Relaxed structures: Ir(001) on KTaO3(110) (cubic perovskite structure)

The metal film is strained to fit the substrate, and the learned potential PET-MAD placed it. DFT then relaxed the substrate's upper half and the film's two nearest planes, with the rest of the film rigid.

The interface (24 Ir, 6 K, 18 O and 6 Ta atoms), relaxed in r2SCAN+rVV10:
54
Lattice="-5.6299 0 0 0 -7.9619 0 0 0 27.0331" pbc="T T F"
O -1.664 -5.971 5.5
O -1.664 -1.99 5.5
K -0.127 -3.981 6.349
K -0.127 0 6.349
O -3.111 -3.981 6.815
O -3.111 0 6.815
Ta -2.76 -5.972 6.911
Ta -2.76 -1.991 6.911
O -4.484 -5.971 8.116
O -4.484 -1.99 8.116
O -1.571 -5.971 8.311
O -1.571 -1.99 8.311
Ta 0 -5.971 9.638
K -2.815 -3.981 9.638
O 0 -3.981 9.638
Ta 0 -1.991 9.638
K -2.815 0 9.638
O 0 0 9.638
O -1.581 -5.958 10.969
O -1.581 -2.004 10.968
O -4.397 -5.968 11.12
O -4.397 -1.994 11.12
Ta -2.765 -5.977 12.42
Ta -2.765 -1.985 12.42
O -2.959 0 12.402
O -2.967 -3.981 12.469
K -0.017 -3.981 12.549
K -5.624 0 12.565
O -1.337 -6.005 13.616
O -1.335 -1.957 13.615
Ir -4.06 -6.615 15.506
Ir -1.277 -6.634 15.511
Ir -4.084 -3.984 15.55
Ir -4.061 -1.352 15.506
Ir -1.278 -1.333 15.511
Ir -1.26 -3.983 15.626
Ir -5.502 -0.003 17.311
Ir -2.666 -0.003 17.324
Ir -5.485 -5.326 17.365
Ir -2.679 -5.321 17.382
Ir -5.486 -2.642 17.364
Ir -2.679 -2.646 17.382
Ir -4.088 -6.638 19.28
Ir -1.273 -6.638 19.28
Ir -4.088 -3.984 19.28
Ir -1.273 -3.984 19.28
Ir -4.088 -1.33 19.28
Ir -1.273 -1.33 19.28
Ir -5.495 -5.311 21.197
Ir -2.68 -5.311 21.197
Ir -5.495 -2.657 21.197
Ir -2.68 -2.657 21.197
Ir -5.495 -0.003 21.197
Ir -2.68 -0.003 21.197

The substrate's slab alone (6 K, 18 O and 6 Ta atoms), relaxed in r2SCAN+rVV10:
30
Lattice="-5.6299 0 0 0 -7.9619 0 0 0 27.0331" pbc="T T F"
O -1.664 -5.971 5.5
O -1.664 -1.99 5.5
K -0.127 -3.981 6.349
K -0.127 0 6.349
O -3.111 -3.981 6.815
O -3.111 0 6.815
Ta -2.76 -5.972 6.911
Ta -2.76 -1.991 6.911
O -4.484 -5.971 8.116
O -4.484 -1.99 8.116
O -1.571 -5.971 8.311
O -1.571 -1.99 8.311
Ta 0 -5.971 9.638
K -2.815 -3.981 9.638
O 0 -3.981 9.638
Ta 0 -1.991 9.638
K -2.815 0 9.638
O 0 0 9.638
O -1.574 -5.971 10.961
O -1.574 -1.99 10.961
O -4.489 -5.971 11.164
O -4.489 -1.991 11.164
Ta -2.761 -5.971 12.362
Ta -2.761 -1.99 12.362
O -3.111 -3.981 12.457
O -3.111 0 12.457
K -0.128 -3.981 12.93
K -0.128 0.001 12.93
O -1.669 -5.971 13.775
O -1.669 -1.99 13.775

The strained film alone (24 Ir atoms), relaxed in r2SCAN+rVV10:
24
Lattice="-5.6299 0 0 0 -7.9619 0 0 0 27.0331" pbc="T T F"
Ir -3.421 -6.903 15.888
Ir -0.606 -6.903 15.888
Ir -3.421 -4.249 15.888
Ir -0.606 -4.249 15.888
Ir -3.421 -1.595 15.888
Ir -0.606 -1.595 15.888
Ir -4.828 -5.576 17.688
Ir -2.013 -5.576 17.688
Ir -4.828 -2.922 17.688
Ir -2.013 -2.922 17.688
Ir -4.828 -0.268 17.688
Ir -2.013 -0.268 17.688
Ir -3.42 -6.902 19.609
Ir -0.605 -6.902 19.609
Ir -3.42 -4.248 19.609
Ir -0.605 -4.248 19.609
Ir -3.42 -1.594 19.609
Ir -0.605 -1.594 19.609
Ir -4.827 -5.575 21.526
Ir -2.012 -5.575 21.526
Ir -4.827 -2.921 21.526
Ir -2.012 -2.921 21.526
Ir -4.827 -0.267 21.526
Ir -2.012 -0.267 21.526
